Relaxed crystal structures

RbZn4P3 (P4/mmm), relaxed in LAK:
{"group": "P4/mmm", "cell": {"a": 4.087, "c": 10.186}, "sites": [["Rb", "1a", 0, 0, 0], ["Zn", "4i", 0, 0.5, 0.343], ["P", "1b", 0, 0, 0.5], ["P", "2h", 0.5, 0.5, 0.217]]}

K4ZnP2 (R-3m), relaxed in LAK:
{"group": "R-3m", "cell": {"a": 5.617, "c": 26.184}, "sites": [["K", "6c", 0, 0, 0.2078], ["K", "6c", 0, 0, 0.3884], ["Zn", "3a", 0, 0, 0], ["P", "6c", 0, 0, 0.0848]]}

CsZn4P3 (P4/mmm), relaxed in LAK:
{"group": "P4/mmm", "cell": {"a": 4.112, "c": 10.543}, "sites": [["Cs", "1a", 0, 0, 0], ["Zn", "4i", 0, 0.5, 0.3495], ["P", "1b", 0, 0, 0.5], ["P", "2h", 0.5, 0.5, 0.2292]]}

CaZn2P2 (P-3m1), relaxed in LAK:
{"group": "P-3m1", "cell": {"a": 4.059, "c": 6.853}, "sites": [["Ca", "1a", 0, 0, 0], ["Zn", "2d", "1/3", "2/3", 0.3672], ["P", "2d", "1/3", "2/3", 0.738]]}

LiZnP (F-43m), relaxed in LAK:
{"group": "F-43m", "cell": {"a": 5.766}, "sites": [["Li", "4a", 0, 0, 0], ["Zn", "4b", 0.5, 0.5, 0.5], ["P", "4c", 0.25, 0.25, 0.25]]}
